Relaxed point defects in CuHf15Sr16O45F3 (P1)

Each is one defect in a periodic cell, named by the atoms that it adds and removes. Nearby atoms may have rearranged, and its site needn't be the most stable one. Unless it was free, the lattice is the bulk crystal's, which may come from another functional.

Cu in place of one O atom (Cu2F3Hf15O44Sr16, charge -1), loosely relaxed in r2SCAN:
80
Lattice="-11.5391 0.0032 0.0011 -5.7671 -5.807 -8.1725 -5.7687 -5.8241 8.1854" pbc="T T T"
Sr -11.429 -6.16 -6.424
O -8.748 -6.218 -6.202
O -14.855 -5.941 -6.156
Sr -5.902 -5.689 -6.139
Cu -10.534 -4.132 -5.119
O -12.808 -6.992 -4.405
O -7.415 -4.142 -4.35
O -6.986 -7.039 -4.287
F -13.482 -4.069 -4.234
Hf -11.589 -8.676 -4.052
Hf -14.509 -5.892 -4.117
Hf -8.69 -5.785 -4.11
Hf -17.346 -8.698 -4.026
O -4.577 -4.586 -3.875
O -15.67 -7.474 -3.764
O -9.98 -7.384 -3.798
F -9.986 -4.493 -2.924
O -12.004 -8.561 -2.051
O -14.101 -5.693 -2.071
Sr -14.428 -3.012 -2.106
Sr -8.603 -2.809 -2.088
O -6.081 -2.814 -2.102
Sr -14.521 -8.904 -1.987
Sr -20.163 -8.74 -2.036
O -17.601 -8.659 -1.967
Sr -17.294 -6.019 -2.036
Sr -11.596 -5.952 -2.002
O -8.197 -5.947 -2.036
F -11.969 -2.938 -1.99
O -9.972 -1.601 -0.366
O -10.287 -10.329 -0.332
O -9.966 -7.431 -0.297
O -4.51 -4.532 -0.289
O -4.228 -1.59 -0.285
O -16.03 -10.37 -0.2
O -15.674 -7.449 -0.198
O -10.284 -4.53 -0.167
Hf -8.66 -5.836 -0.065
Hf -5.786 -2.946 -0.107
Hf -20.233 -11.583 -0.019
Hf -11.541 -8.739 -0.033
Hf -14.421 -5.801 -0.016
O -12.755 -1.275 0.037
Hf -2.844 -0.007 -0.011
Hf -11.514 -2.901 0.072
O -7.187 -1.395 0.103
Hf -17.279 -8.752 0.194
O -18.621 -7.144 0.247
O -13.153 -4.156 0.22
O -7.36 -4.236 0.222
O -13.172 -9.982 0.292
O -12.799 -7.05 0.257
O -18.885 -10.049 0.386
O -11.194 -8.778 2.014
O -9.02 -5.868 2.016
O -14.746 -5.725 2.026
Sr -11.533 -5.671 2.044
Sr -5.844 -5.509 1.971
O -5.48 -2.902 2.002
Sr -2.893 -2.883 2.042
Sr -8.643 -2.809 1.963
Sr -8.563 -8.495 2.088
Sr -14.266 -8.408 2.068
O -11.206 -2.881 2.053
Cu -17.222 -7.975 2.998
O -12.776 -7.039 3.824
O -13.178 -4.089 3.84
O -7.474 -4.063 3.8
O -7.057 -6.893 3.858
Hf -11.526 -8.733 4.048
Hf -14.448 -5.759 4.099
Hf -8.661 -5.775 4.062
O -9.904 -7.459 4.315
O -10.345 -4.538 4.311
O -4.54 -4.463 4.317
O -15.603 -7.32 4.411
Sr -17.301 -6.169 5.938
Sr -11.49 -5.92 6.111
O -8.358 -5.697 6.114
O -14.013 -5.622 6.138

Cu in place of one O atom (Cu2F3Hf15O44Sr16, charge -3), loosely relaxed in r2SCAN:
80
Lattice="-11.5391 0.0032 0.0011 -5.7671 -5.807 -8.1725 -5.7687 -5.8241 8.1854" pbc="T T T"
O -8.286 -6.41 -6.173
Sr -5.909 -5.773 -6.177
O -14.743 -6.037 -6.103
Sr -12.084 -5.881 -6.122
F -13.441 -4.181 -4.353
O -7.43 -4.093 -4.284
Hf -8.697 -5.777 -4.233
Hf -11.562 -8.661 -4.051
O -12.837 -7.008 -4.079
O -18.409 -6.93 -4.111
Hf -5.758 -2.92 -4.086
Hf -17.391 -8.674 -4.006
Hf -14.591 -5.905 -4.014
O -9.906 -7.426 -3.854
O -4.617 -4.614 -3.876
O -15.664 -7.522 -3.693
F -10.138 -4.61 -3.135
Sr -8.704 -3.033 -2.101
O -6.084 -2.861 -2.056
Sr -14.389 -8.908 -2.029
O -17.741 -8.675 -2.021
Sr -8.653 -8.723 -2.034
O -11.826 -8.633 -2.013
Sr -17.378 -6 -1.97
O -8.277 -5.795 -2.008
O -14.138 -5.545 -2.028
F -11.939 -3.066 -1.996
Sr -2.836 -2.845 -1.987
Sr -11.601 -5.938 -1.937
O -15.983 -10.268 -0.868
O -9.968 -1.602 -0.389
O -15.699 -7.389 -0.285
O -10.316 -10.364 -0.211
O -9.931 -7.435 -0.23
O -4.235 -1.541 -0.245
O -10.259 -4.483 -0.132
O -4.489 -4.455 -0.132
O -12.793 -1.282 -0.136
Hf -11.526 -8.743 0.016
Hf -14.452 -5.782 0.002
Hf -8.631 -5.833 -0.034
Hf -5.815 -2.863 -0.029
Hf -14.571 -11.49 0.122
Hf -17.168 -8.846 0.078
Hf -11.567 -2.845 0.076
O -7.17 -1.338 0.07
O -12.798 -7.036 0.207
O -13.164 -9.951 0.258
O -18.582 -7.121 0.275
O -13.134 -4.169 0.294
O -7.357 -4.21 0.273
O -18.906 -10.039 0.367
O -14.738 -5.811 2.047
O -9 -5.849 2.038
Sr -5.829 -5.644 2.018
Sr -8.716 -2.927 2.011
Sr -3.031 -2.917 2.01
O -11.239 -2.734 2.047
Cu -15.986 -10.08 2.126
O -11.22 -8.729 2.059
Sr -14.127 -8.378 2.101
Sr -8.468 -8.441 2.091
Sr -11.528 -5.645 2.06
O -5.606 -2.782 2.053
Cu -17.027 -8.273 3.15
O -7.052 -6.966 3.814
O -13.217 -4.065 3.783
O -12.741 -6.992 3.887
O -7.455 -4.076 3.861
Hf -14.448 -5.771 4.118
Hf -8.644 -5.797 4.118
O -10.357 -4.544 4.164
O -4.549 -4.488 4.243
O -9.888 -7.483 4.362
O -15.6 -7.327 4.48
Sr -17.335 -6.136 5.971
Sr -11.532 -5.941 6.034
O -8.313 -5.73 6.101
O -14.067 -5.527 6.145
Hf -14.484 -5.793 8.135

Cu in place of one O atom (Cu2F3Hf15O44Sr16, charge +2, atomic moments summing to 0.7 μB), loosely relaxed in r2SCAN:
80
Lattice="-11.5391 0.0032 0.0011 -5.7671 -5.807 -8.1725 -5.7687 -5.8241 8.1854" pbc="T T T"
Hf -14.376 -5.787 -8.136
Sr -11.497 -6.044 -6.153
O -14.788 -6 -6.1
O -9.009 -5.873 -6.143
Sr -5.785 -5.635 -6.149
O -18.537 -7.087 -4.399
F -13.238 -4.242 -4.436
O -12.826 -7.115 -4.269
O -7.428 -4.182 -4.335
Hf -14.514 -5.922 -4.061
Hf -8.567 -5.889 -4.12
O -9.935 -7.446 -3.885
O -4.494 -4.524 -3.888
F -10.28 -4.684 -3.785
O -15.735 -7.445 -3.677
Sr -8.78 -8.807 -2.054
O -17.799 -8.677 -2.061
O -8.319 -5.793 -2.071
O -14.046 -5.627 -2.062
Sr -14.392 -2.972 -2.133
O -6.149 -2.887 -2.056
Sr -14.411 -8.896 -2.022
O -11.846 -8.732 -2.033
Sr -11.534 -5.962 -2.05
Sr -17.302 -5.88 -2.048
Sr -8.699 -3.091 -2.023
F -11.924 -2.763 -1.981
O -10.24 -4.454 -0.36
O -15.989 -10.289 -0.329
O -15.752 -7.406 -0.264
O -9.99 -7.384 -0.254
O -4.191 -1.602 -0.279
O -9.969 -1.523 -0.316
O -4.493 -4.521 -0.248
O -10.167 -10.247 -0.135
Hf -17.317 -8.724 -0.146
Hf -5.77 -2.929 -0.054
Hf -11.571 -8.686 0.023
Hf -14.424 -5.786 -0.007
Hf -8.677 -5.813 -0.012
Hf -11.499 -2.878 0.103
O -13.101 -10.058 0.221
O -12.859 -7.107 0.215
O -7.352 -4.24 0.246
O -7.077 -1.336 0.223
O -7.09 -7.146 0.26
O -13.1 -4.184 0.261
O -12.816 -1.292 0.259
O -18.765 -10.038 0.605
Sr -5.823 -5.636 1.944
Sr -8.818 -8.526 2.01
O -14.758 -5.859 2.044
O -9.091 -5.82 2.015
Sr -11.608 -5.698 2.031
O -5.456 -2.924 2.031
Sr -8.573 -2.843 2.015
Sr -2.882 -2.824 1.998
O -11.295 -8.752 2.057
Sr -14.388 -8.558 2.111
O -11.096 -2.966 2.059
Cu -17.621 -9.102 2.443
O -7.235 -7.206 3.644
O -13.135 -4.161 3.736
O -7.378 -4.222 3.8
O -12.714 -7.012 3.865
Hf -11.568 -8.71 4.106
Cu -17.067 -7.646 4.069
Hf -14.377 -5.787 4.121
Hf -8.668 -5.83 4.063
Hf -5.774 -2.967 4.094
Hf -11.544 -2.948 4.087
O -15.312 -7.563 4.384
O -9.953 -7.447 4.362
O -16.039 -4.56 4.37
O -10.263 -4.519 4.401
Sr -11.493 -5.995 6.108
O -8.27 -5.798 6.117
O -14.005 -5.561 6.19
Sr -5.748 -5.765 6.335
Hf -8.664 -5.827 8.169

Cu in place of one Sr atom (Cu2F3Hf15O45Sr15, charge -1), loosely relaxed in r2SCAN:
80
Lattice="-11.5391 0.0032 0.0011 -5.7671 -5.807 -8.1725 -5.7687 -5.8241 8.1854" pbc="T T T"
Sr -5.752 -5.705 -6.182
O -14.755 -5.912 -6.101
O -9.041 -5.87 -6.1
Sr -11.578 -5.569 -6.06
O -18.483 -7.013 -4.353
F -13.251 -4.218 -4.377
O -12.773 -7.047 -4.291
O -7.453 -4.121 -4.312
Hf -8.542 -5.892 -4.081
Hf -5.744 -2.917 -4.086
Hf -14.497 -5.906 -4.03
O -9.881 -7.47 -3.839
O -16.049 -4.55 -3.781
O -15.676 -7.455 -3.707
F -10.284 -4.702 -3.725
O -14.016 -5.648 -2.051
Sr -8.746 -3.093 -2.056
Sr -20.233 -8.899 -2.024
O -11.852 -8.697 -2.035
O -17.738 -8.552 -2.03
Sr -17.296 -5.965 -1.982
Sr -11.523 -6.04 -1.989
O -8.309 -5.77 -2.026
Sr -14.383 -3.033 -2.009
O -6.199 -2.813 -2.05
Sr -14.417 -8.877 -1.949
F -11.924 -2.768 -1.932
O -10.25 -4.467 -0.419
O -21.817 -10.39 -0.293
O -16.001 -10.332 -0.338
O -9.944 -7.455 -0.293
O -15.753 -7.362 -0.289
O -4.503 -4.513 -0.272
O -9.955 -1.619 -0.289
O -4.167 -1.626 -0.277
Hf -17.312 -8.714 0.015
Hf -14.376 -5.804 0.031
Hf -8.741 -5.818 0.039
Hf -5.783 -2.907 -0.015
Hf -2.869 -0.005 0.009
Hf -11.527 -8.742 0.052
O -12.906 -7.211 0.133
O -13.193 -4.113 0.186
Hf -11.509 -2.966 0.18
O -18.942 -10.001 0.281
O -13.137 -10.04 0.336
O -7.401 -4.217 0.311
O -12.826 -1.321 0.304
O -7.04 -1.279 0.293
O -7.113 -7.094 0.37
O -16.885 -8.952 1.937
O -14.796 -5.827 2.03
Sr -5.792 -5.613 2.011
O -5.44 -2.99 2.044
Sr -2.905 -2.806 2.023
Sr -8.564 -2.748 2.049
O -11.102 -8.94 2.069
Sr -14.448 -8.575 2.085
Sr -8.513 -8.535 2.108
O -9.292 -5.839 2.068
O -11.089 -2.833 2.109
Cu -11.129 -6.22 2.608
Cu -17.06 -8.004 3.668
O -7.169 -7.004 3.706
O -12.582 -6.941 3.688
O -7.426 -4.146 3.812
O -13.257 -4.007 3.912
Hf -14.322 -5.795 4.046
Hf -8.675 -5.8 4.129
Hf -11.54 -2.978 4.137
Hf -5.759 -2.94 4.11
O -16.044 -4.578 4.323
O -15.365 -7.471 4.384
O -9.888 -7.499 4.483
O -10.25 -4.472 4.576
Sr -17.213 -6.069 6.052
O -13.997 -5.713 6.137
Sr -11.487 -5.999 6.189
O -8.221 -5.768 6.161
Hf -14.418 -5.824 8.166

Hf in place of one F atom (CuF2Hf16O45Sr16, charge +1, atomic moments summing to 1.2 μB), loosely relaxed in r2SCAN:
80
Lattice="-11.5391 0.0032 0.0011 -5.7671 -5.807 -8.1725 -5.7687 -5.8241 8.1854" pbc="T T T"
Hf -14.434 -5.789 -8.145
Sr -11.525 -5.842 -6.229
O -14.755 -5.747 -6.112
O -8.986 -5.697 -6.086
Sr -17.233 -5.818 -6.037
O -18.719 -7.292 -4.432
O -12.919 -7.183 -4.351
O -7.274 -4.371 -4.238
Hf -8.568 -5.946 -4.064
Hf -14.215 -5.574 -4.074
Hf -11.921 -3.134 -4.13
Hf -11.566 -8.703 -4.046
Hf -5.785 -2.932 -4.048
O -15.845 -7.349 -3.899
O -10.067 -7.298 -3.826
O -4.405 -4.412 -3.737
F -10.119 -4.373 -3.569
Sr -14.481 -8.707 -2.102
Sr -17.187 -5.937 -2.077
Sr -20.223 -8.815 -2.003
O -17.707 -8.687 -2.023
O -11.94 -8.602 -2.021
Sr -11.582 -5.997 -1.987
O -14.117 -5.861 -1.993
O -8.262 -5.915 -2.037
Sr -3.066 -2.962 -1.97
Sr -8.69 -2.897 -1.985
O -6.14 -2.772 -2.022
F -12.012 -2.722 -1.97
O -15.804 -7.387 -0.371
O -10.251 -4.466 -0.431
O -15.917 -10.275 -0.29
O -21.701 -10.246 -0.333
O -4.474 -4.464 -0.262
O -10.017 -7.384 -0.204
O -10.075 -1.545 -0.195
O -4.294 -1.541 -0.153
Hf -11.531 -8.758 -0.016
Hf -17.305 -8.727 0.015
Hf -14.476 -5.877 0.014
Hf -8.702 -5.806 -0.027
Hf -5.821 -2.904 -0.001
Hf -2.879 -0.064 -0.008
O -12.98 -10.224 0.146
O -18.852 -10.073 0.215
O -7.416 -4.2 0.236
Hf -11.541 -2.964 0.172
O -7.114 -7.158 0.332
O -13.09 -4.336 0.313
O -7.166 -1.364 0.304
O -12.945 -7.247 0.355
O -12.942 -1.473 0.401
Sr -14.055 -9.026 1.991
Sr -8.727 -8.611 1.95
O -9.013 -5.793 2.044
Sr -6.138 -5.466 1.997
O -16.934 -9.016 2.1
O -11.304 -8.892 2.057
O -14.992 -5.824 2.085
Sr -11.604 -5.847 2.13
O -11.12 -3.111 2.083
Sr -14.458 -2.984 2.067
O -5.49 -2.991 2.068
Sr -8.623 -2.69 2.166
Cu -16.023 -7.415 2.547
O -7.243 -7.289 3.73
O -13.016 -7.29 3.769
O -13.065 -4.373 3.807
O -7.33 -4.291 3.915
Hf -8.692 -5.856 4.115
Hf -11.517 -2.968 4.143
Hf -14.472 -5.862 4.165
O -10.128 -7.315 4.301
O -10.185 -4.478 4.483
O -4.4 -4.404 4.453
O -15.892 -7.368 4.561
O -8.302 -6.022 6.15
Sr -17.29 -5.883 6.158
O -14.047 -5.855 6.163
Sr -11.523 -5.878 6.182

Hf in place of one F atom (CuF2Hf16O45Sr16, charge +3), loosely relaxed in r2SCAN:
80
Lattice="-11.5391 0.0032 0.0011 -5.7671 -5.807 -8.1725 -5.7687 -5.8241 8.1854" pbc="T T T"
Hf -14.441 -5.801 -8.147
Sr -11.568 -5.877 -6.181
Sr -17.296 -5.864 -6.137
O -14.77 -5.742 -6.08
O -9.011 -5.705 -6.088
O -18.775 -7.369 -4.469
O -12.955 -7.188 -4.366
O -7.158 -4.487 -4.243
Hf -8.561 -5.977 -4.076
Hf -11.576 -8.702 -4.03
Hf -14.456 -5.833 -4.047
Hf -5.771 -2.947 -4.034
O -15.88 -7.3 -3.81
O -10.129 -7.252 -3.825
O -15.843 -4.353 -3.723
F -10.036 -4.308 -3.679
Sr -14.475 -8.765 -2.015
Sr -8.756 -8.803 -2.013
O -17.774 -8.688 -2.038
O -11.929 -8.628 -2.006
Sr -11.535 -5.912 -2.034
O -8.309 -5.948 -2.042
Sr -17.293 -5.842 -1.997
O -14.049 -5.85 -2.012
Sr -3.002 -2.924 -2.003
F -11.994 -2.841 -2.011
O -6.123 -2.829 -2.02
Sr -8.644 -2.903 -1.901
O -10.185 -4.408 -0.415
O -15.898 -10.228 -0.322
O -10.115 -10.187 -0.269
O -15.87 -7.325 -0.305
O -4.38 -4.403 -0.271
O -10.103 -7.313 -0.175
O -10.126 -1.487 -0.174
O -4.344 -1.492 -0.184
Hf -17.369 -8.771 -0.069
Hf -11.552 -8.737 0.011
Hf -14.429 -5.838 -0.02
Hf -8.709 -5.832 -0.011
Hf -5.791 -2.91 0.004
Hf -2.905 -0.065 -0.001
O -12.943 -10.277 0.193
O -7.34 -4.278 0.191
Hf -11.534 -2.963 0.168
O -18.797 -10.148 0.319
O -13.009 -4.398 0.32
O -13.001 -1.532 0.347
O -7.221 -1.428 0.289
O -13.026 -7.314 0.375
O -7.176 -7.228 0.355
Cu -15.939 -7.322 1.831
Sr -8.727 -8.709 1.992
Sr -14.474 -3.043 2.047
Sr -14.024 -9.092 2.088
O -16.89 -8.929 2.086
O -11.297 -8.844 2.08
Sr -11.614 -5.918 2.112
O -14.935 -5.767 2.089
O -8.989 -5.737 2.067
Sr -6.196 -5.438 2.071
O -11.112 -3.051 2.094
O -5.513 -2.986 2.073
Sr -8.606 -2.813 2.089
O -7.193 -7.255 3.749
O -13.067 -7.358 3.826
O -13.037 -4.436 3.821
O -7.356 -4.268 3.941
Hf -17.336 -8.566 3.986
Hf -8.736 -5.812 4.143
Hf -11.576 -3.004 4.126
Hf -14.491 -5.891 4.172
O -10.121 -7.304 4.305
O -4.416 -4.411 4.425
O -10.184 -4.444 4.516
O -15.889 -7.359 4.741
O -8.299 -6.002 6.152
Sr -11.541 -5.907 6.179
O -14.054 -5.786 6.179
Sr -5.765 -5.788 6.249

Hf in place of one F atom (CuF2Hf16O45Sr16, charge +5), loosely relaxed in r2SCAN:
80
Lattice="-11.5391 0.0032 0.0011 -5.7671 -5.807 -8.1725 -5.7687 -5.8241 8.1854" pbc="T T T"
Hf -14.403 -5.842 -8.114
Sr -11.503 -5.804 -6.151
Sr -5.73 -5.764 -6.059
O -14.729 -5.845 -6.048
O -8.885 -5.732 -6.012
F -13.138 -4.167 -4.301
O -18.543 -7.146 -4.188
O -12.736 -7.005 -4.236
O -7.322 -4.291 -4.05
Hf -11.533 -8.684 -3.985
Hf -14.474 -5.952 -4.001
Hf -8.556 -5.939 -3.999
Hf -5.72 -2.945 -3.999
F -10.401 -4.614 -3.929
O -15.688 -7.497 -3.779
O -9.891 -7.459 -3.797
O -15.945 -4.529 -3.763
Sr -20.224 -8.968 -2.029
Sr -14.418 -8.901 -1.95
O -17.682 -8.785 -2.002
O -11.84 -8.616 -1.961
Sr -11.526 -5.971 -2.023
Sr -17.214 -5.941 -1.981
O -14.049 -5.733 -1.999
O -11.803 -3.138 -1.969
Sr -14.519 -3.022 -1.974
Sr -8.478 -2.908 -1.969
O -5.963 -2.767 -1.98
O -8.732 -5.568 -1.927
O -15.796 -7.397 -0.322
O -15.942 -10.332 -0.19
O -21.652 -10.231 -0.193
O -15.94 -4.471 -0.186
O -9.946 -1.697 -0.151
Hf -17.302 -8.827 -0.021
O -10.138 -7.185 -0.018
Hf -14.397 -5.872 0.016
Hf -5.745 -2.915 0.048
O -4.176 -1.615 -0.046
Hf -11.522 -8.736 0.051
Hf -8.534 -5.938 0.075
Hf -11.635 -2.843 0.1
Hf -2.891 -0.051 0.052
O -12.968 -10.225 0.182
O -7.418 -4.202 0.2
O -18.627 -7.187 0.252
O -12.895 -4.45 0.33
O -7.072 -1.341 0.263
O -18.832 -10.109 0.364
O -12.992 -7.324 0.391
O -12.896 -1.44 0.397
Cu -15.95 -7.324 1.883
Sr -13.996 -9.042 2.124
O -11.31 -8.941 2.122
Sr -8.717 -8.771 2.077
O -14.875 -5.799 2.099
O -8.916 -5.677 2.07
O -11.104 -3.134 2.066
Sr -14.505 -2.994 2.094
O -5.538 -2.964 2.121
Sr -8.6 -2.805 2.107
O -16.956 -8.866 2.155
Sr -11.573 -5.873 2.152
Sr -6.107 -5.382 2.185
O -12.888 -7.223 3.898
O -18.574 -7.122 3.921
O -13.146 -4.278 3.857
O -7.39 -4.184 4.02
Hf -11.536 -3.034 4.126
Hf -17.272 -8.559 4.21
O -9.903 -7.478 4.224
Hf -14.432 -5.866 4.164
Hf -8.696 -5.828 4.173
O -4.492 -4.523 4.4
O -10.277 -4.597 4.471
O -15.722 -7.454 4.629
Sr -11.534 -5.946 6.222
O -8.342 -5.939 6.204
O -14.07 -5.767 6.193
Sr -5.762 -5.754 6.227

Hf in place of one F atom (CuF2Hf16O45Sr16, charge -1), loosely relaxed in r2SCAN:
80
Lattice="-11.5391 0.0032 0.0011 -5.7671 -5.807 -8.1725 -5.7687 -5.8241 8.1854" pbc="T T T"
O -14.752 -5.795 -6.188
Sr -11.552 -5.839 -6.234
O -8.973 -5.713 -6.093
Sr -17.188 -5.775 -6.021
O -12.901 -7.232 -4.357
O -7.105 -7.154 -4.373
O -7.471 -4.17 -4.249
Hf -11.561 -8.707 -4.071
Hf -8.591 -5.875 -4.063
Hf -14.162 -5.53 -4.105
Hf -12.145 -3.366 -4.11
Hf -5.805 -2.936 -4.084
O -15.791 -7.41 -3.928
O -10.008 -7.322 -3.843
O -4.558 -4.507 -3.79
F -10.212 -4.416 -3.484
Sr -14.48 -8.729 -2.127
Sr -17.138 -6.012 -2.085
Sr -20.185 -8.838 -2.024
O -17.635 -8.659 -2.028
O -11.943 -8.619 -2.042
Sr -11.666 -6.025 -1.999
O -8.236 -5.804 -2.036
Sr -3.142 -3.081 -2.014
Sr -8.661 -3.006 -1.987
O -6.09 -2.808 -2.023
F -12.085 -2.691 -1.975
O -14.237 -5.926 -1.944
O -10.302 -4.52 -0.379
O -16.031 -10.387 -0.267
O -10.251 -10.332 -0.348
O -10.017 -1.6 -0.272
O -15.687 -7.543 -0.17
O -9.931 -7.463 -0.244
O -4.559 -4.575 -0.201
O -4.204 -1.634 -0.127
Hf -20.198 -11.608 -0.008
Hf -17.32 -8.763 0.05
Hf -11.524 -8.755 -0.043
Hf -14.474 -5.887 0.049
Hf -8.686 -5.82 -0.023
Hf -5.818 -2.92 0.005
Hf -2.889 -0.042 -0.014
O -13.107 -10.092 0.086
Hf -11.546 -2.934 0.125
O -18.942 -9.989 0.224
O -7.124 -1.343 0.234
O -18.582 -7.102 0.283
O -12.829 -7.148 0.336
O -13.158 -4.251 0.312
O -7.441 -4.177 0.278
O -12.86 -1.357 0.386
Sr -14.139 -8.826 1.893
O -11.333 -8.928 2.028
Sr -8.741 -8.624 1.973
O -9.034 -5.839 2.019
Sr -5.989 -5.529 1.96
O -11.134 -3.042 2.046
Sr -2.899 -2.823 2.049
O -16.976 -9.032 2.116
O -14.969 -5.995 2.124
Sr -11.572 -5.74 2.109
O -5.461 -2.991 2.054
Sr -8.623 -2.658 2.165
Cu -16.161 -7.617 3.098
O -18.815 -7.339 3.728
O -13.102 -4.22 3.72
O -12.877 -7.139 3.795
O -7.289 -4.349 3.874
Hf -8.661 -5.896 4.078
Hf -11.499 -2.94 4.121
Hf -14.401 -5.785 4.154
O -10.088 -7.38 4.289
O -10.225 -4.52 4.385
O -4.387 -4.402 4.43
O -15.674 -7.22 4.835
Sr -17.316 -5.901 6.106
Sr -11.466 -5.948 6.129
O -8.358 -5.949 6.135
O -13.906 -5.622 6.151

Hf in place of one F atom (CuF2Hf16O45Sr16, charge -3), loosely relaxed in r2SCAN:
80
Lattice="-11.5391 0.0032 0.0011 -5.7671 -5.807 -8.1725 -5.7687 -5.8241 8.1854" pbc="T T T"
O -14.794 -5.658 -6.185
Sr -11.508 -6.059 -6.123
O -8.954 -5.749 -6.091
Sr -17.227 -5.782 -6
O -12.995 -7.355 -4.434
O -18.76 -7.293 -4.359
O -7.368 -4.308 -4.255
O -15.915 -7.24 -4.085
Hf -14.159 -5.557 -4.106
Hf -12.147 -3.485 -4.141
Hf -17.252 -8.748 -4.016
Hf -8.618 -5.921 -4.048
O -10.132 -7.257 -3.852
O -4.468 -4.352 -3.759
F -10.147 -4.433 -3.458
O -11.99 -8.651 -2.056
Sr -17.122 -5.974 -2.127
Sr -3.055 -2.904 -2.082
Sr -20.084 -8.895 -2.017
Sr -14.54 -8.666 -2.03
O -17.489 -8.588 -1.981
O -14.243 -6.112 -2.02
Sr -11.659 -6.019 -1.956
O -8.213 -5.873 -2.029
F -12.001 -2.659 -2.014
O -6.152 -2.728 -2.042
Sr -8.667 -3.034 -1.929
O -10.265 -4.512 -0.378
O -15.936 -10.279 -0.292
O -10.262 -10.326 -0.342
O -9.94 -7.467 -0.281
O -4.531 -4.502 -0.344
O -4.245 -1.555 -0.174
O -13.149 -4.17 -0.08
O -9.979 -1.625 -0.127
Hf -11.547 -8.759 -0.039
O -15.7 -7.424 -0.029
Hf -8.672 -5.854 -0.007
Hf -14.415 -5.813 0.004
Hf -5.814 -2.875 -0.038
Hf -2.877 -0.014 -0.014
O -13.118 -10.065 0.134
O -18.944 -9.959 0.13
Hf -11.538 -2.938 0.077
Hf -17.28 -8.739 0.247
O -7.436 -4.173 0.235
O -12.812 -7.115 0.307
O -7.081 -7.135 0.335
O -7.143 -1.351 0.301
O -12.848 -1.341 0.365
Sr -5.756 -5.448 1.739
Sr -8.778 -8.775 1.938
O -11.304 -8.901 2.026
Sr -14.31 -8.842 1.978
O -9.083 -5.832 2.018
O -14.542 -5.37 1.998
O -11.301 -3.16 2.036
O -5.376 -2.954 2.026
O -17.06 -9.458 2.148
Sr -14.342 -2.931 2.063
Sr -8.707 -2.76 2.149
Sr -11.648 -5.811 2.193
Cu -16.397 -7.453 3.233
O -13.075 -7.304 3.651
O -7.134 -4.516 3.795
O -7.577 -7.621 3.909
Hf -8.64 -5.909 4.041
O -12.918 -4.392 4.013
Hf -11.617 -8.724 4.101
Hf -14.508 -5.882 4.112
Hf -5.806 -2.956 4.093
O -10.332 -7.142 4.263
O -9.999 -4.324 4.389
O -4.3 -4.33 4.467
O -15.638 -7.272 5.081
O -8.345 -5.974 6.128
Sr -17.307 -5.879 6.074
Sr -11.502 -5.759 6.116
O -13.934 -5.683 6.183
Hf -14.426 -5.806 8.166

Hf in place of one F atom (CuF2Hf16O45Sr16, charge +4, atomic moments summing to 0.4 μB), loosely relaxed in r2SCAN:
80
Lattice="-11.5391 0.0032 0.0011 -5.7671 -5.807 -8.1725 -5.7687 -5.8241 8.1854" pbc="T T T"
Hf -14.408 -5.833 -8.116
Sr -17.254 -5.799 -6.124
Sr -11.519 -5.794 -6.148
O -14.73 -5.872 -6.042
O -8.914 -5.718 -6.035
O -18.531 -7.146 -4.285
F -13.135 -4.166 -4.321
O -12.739 -7.003 -4.239
O -7.332 -4.277 -4.081
Hf -11.539 -8.685 -3.992
Hf -14.484 -5.953 -3.993
Hf -8.531 -5.955 -4.025
Hf -5.72 -2.949 -3.995
O -9.898 -7.446 -3.805
F -10.348 -4.596 -3.829
O -15.683 -7.505 -3.747
O -15.956 -4.539 -3.737
Sr -20.267 -8.925 -1.997
O -17.729 -8.727 -1.998
O -11.848 -8.618 -1.966
Sr -11.522 -5.972 -1.978
Sr -17.282 -5.931 -1.96
O -14.021 -5.72 -1.993
O -8.476 -5.731 -1.964
O -11.861 -3.102 -1.994
O -6.019 -2.785 -1.978
Sr -14.417 -8.918 -1.948
Sr -14.493 -3.036 -1.948
Sr -8.524 -2.973 -1.929
O -15.776 -7.414 -0.314
O -21.695 -10.279 -0.197
O -15.972 -10.334 -0.212
O -15.958 -4.479 -0.202
O -9.988 -1.624 -0.173
O -10.008 -7.347 -0.084
O -4.189 -1.606 -0.09
Hf -17.328 -8.81 -0.023
Hf -11.514 -8.749 0.049
Hf -14.411 -5.863 0.018
Hf -5.749 -2.918 0.049
Hf -2.889 -0.053 0.048
Hf -8.576 -5.908 0.07
Hf -11.59 -2.905 0.079
O -12.997 -10.194 0.195
O -7.385 -4.214 0.236
O -18.595 -7.15 0.346
O -12.89 -1.442 0.345
O -7.086 -1.345 0.274
O -18.86 -10.082 0.372
O -12.922 -7.257 0.373
O -13.01 -4.374 0.367
Cu -15.969 -7.348 1.873
Sr -13.985 -9.015 2.128
O -11.294 -8.928 2.122
Sr -8.697 -8.678 2.064
O -14.894 -5.826 2.104
Sr -11.57 -5.809 2.133
O -8.921 -5.783 2.105
O -11.137 -3.065 2.092
Sr -14.468 -2.975 2.068
O -5.508 -2.955 2.117
Sr -8.63 -2.815 2.082
O -16.948 -8.904 2.167
Sr -6.111 -5.387 2.176
O -13.152 -4.271 3.845
O -12.862 -7.197 3.884
O -18.555 -7.104 3.935
O -7.413 -4.165 3.983
Hf -11.546 -3.019 4.133
Hf -17.269 -8.557 4.207
Hf -14.427 -5.863 4.173
Hf -8.699 -5.828 4.181
O -9.889 -7.494 4.295
O -4.503 -4.532 4.412
O -10.294 -4.601 4.464
O -15.701 -7.473 4.638
Sr -11.535 -5.973 6.217
O -8.326 -5.882 6.204
O -14.057 -5.75 6.195
Sr -17.291 -5.817 6.253
